Relaxed crystal structures

BaMnSbF (P4/nmm), relaxed in r2SCAN:
{"group": "P4/nmm", "origin": 2, "cell": {"a": 4.478, "c": 9.85}, "sites": [["Ba", "2c", 0.25, 0.25, 0.3538], ["Mn", "2a", 0.75, 0.25, 0], ["Sb", "2c", 0.25, 0.25, 0.8354], ["F", "2b", 0.75, 0.25, 0.5]]}

BaPtPbF (P4/nmm), relaxed in r2SCAN:
{"group": "P4/nmm", "origin": 2, "cell": {"a": 4.921, "c": 8.192}, "sites": [["Ba", "2c", 0.25, 0.25, 0.3661], ["Pb", "2a", 0.75, 0.25, 0], ["Pt", "2c", 0.25, 0.25, 0.8543], ["F", "2b", 0.75, 0.25, 0.5]]}

BaPtPbF (P4/nmm), relaxed in r2SCAN:
{"group": "P4/nmm", "origin": 2, "cell": {"a": 4.751, "c": 8.528}, "sites": [["Ba", "2c", 0.25, 0.25, 0.347], ["Pt", "2a", 0.75, 0.25, 0], ["Pb", "2c", 0.25, 0.25, 0.843], ["F", "2b", 0.75, 0.25, 0.5]]}

BaRuSbF (P4/nmm), relaxed in r2SCAN:
{"group": "P4/nmm", "origin": 2, "cell": {"a": 4.407, "c": 9.42}, "sites": [["Ba", "2c", 0.25, 0.25, 0.3435], ["Ru", "2a", 0.75, 0.25, 0], ["Sb", "2c", 0.25, 0.25, 0.8551], ["F", "2b", 0.75, 0.25, 0.5]]}

BaIrSbF (P4/nmm), relaxed in r2SCAN:
{"group": "P4/nmm", "origin": 2, "cell": {"a": 4.31, "c": 9.736}, "sites": [["Ba", "2c", 0.25, 0.25, 0.343], ["Ir", "2a", 0.75, 0.25, 0], ["Sb", "2c", 0.25, 0.25, 0.8472], ["F", "2b", 0.75, 0.25, 0.5]]}

BaIrSnF (P4/nmm), relaxed in r2SCAN:
{"group": "P4/nmm", "origin": 2, "cell": {"a": 4.387, "c": 9.593}, "sites": [["Ba", "2c", 0.25, 0.25, 0.3455], ["Ir", "2a", 0.75, 0.25, 0], ["Sn", "2c", 0.25, 0.25, 0.8506], ["F", "2b", 0.75, 0.25, 0.5]]}

BaPtSbF (P4/nmm), relaxed in r2SCAN:
{"group": "P4/nmm", "origin": 2, "cell": {"a": 4.659, "c": 8.671}, "sites": [["Ba", "2c", 0.25, 0.25, 0.3451], ["Pt", "2a", 0.75, 0.25, 0], ["Sb", "2c", 0.25, 0.25, 0.8541], ["F", "2b", 0.75, 0.25, 0.5]]}

BaTcSbF (P4/nmm), relaxed in r2SCAN:
{"group": "P4/nmm", "origin": 2, "cell": {"a": 4.251, "c": 10.245}, "sites": [["Ba", "2c", 0.25, 0.25, 0.3486], ["Tc", "2a", 0.75, 0.25, 0], ["Sb", "2c", 0.25, 0.25, 0.8411], ["F", "2b", 0.75, 0.25, 0.5]]}

BaRuSbF (P4/mmm), relaxed in r2SCAN:
{"group": "P4/mmm", "cell": {"a": 4.437, "c": 18.618}, "sites": [["Ba", "1a", 0, 0, 0], ["Ba", "1b", 0, 0, 0.5], ["Ba", "2h", 0.5, 0.5, 0.3391], ["Ru", "4i", 0, 0.5, 0.1673], ["Sb", "2h", 0.5, 0.5, 0.0976], ["Sb", "2g", 0, 0, 0.2394], ["F", "4i", 0, 0.5, 0.4187]]}

BaIrBiF (P4/nmm), relaxed in r2SCAN:
{"group": "P4/nmm", "origin": 2, "cell": {"a": 4.402, "c": 9.612}, "sites": [["Ba", "2c", 0.25, 0.25, 0.3455], ["Ir", "2a", 0.75, 0.25, 0], ["Bi", "2c", 0.25, 0.25, 0.837], ["F", "2b", 0.75, 0.25, 0.5]]}

BaRhSbF (P4/nmm), relaxed in r2SCAN:
{"group": "P4/nmm", "origin": 2, "cell": {"a": 4.443, "c": 9.316}, "sites": [["Ba", "2c", 0.25, 0.25, 0.3435], ["Rh", "2a", 0.75, 0.25, 0], ["Sb", "2c", 0.25, 0.25, 0.8549], ["F", "2b", 0.75, 0.25, 0.5]]}

BaIrSbF (P4/mmm), relaxed in r2SCAN:
{"group": "P4/mmm", "cell": {"a": 4.292, "c": 19.771}, "sites": [["Ba", "1a", 0, 0, 0], ["Ba", "1b", 0, 0, 0.5], ["Ba", "2h", 0.5, 0.5, 0.3422], ["Ir", "4i", 0, 0.5, 0.173], ["Sb", "2h", 0.5, 0.5, 0.0972], ["Sb", "2g", 0, 0, 0.2486], ["F", "4i", 0, 0.5, 0.4207]]}
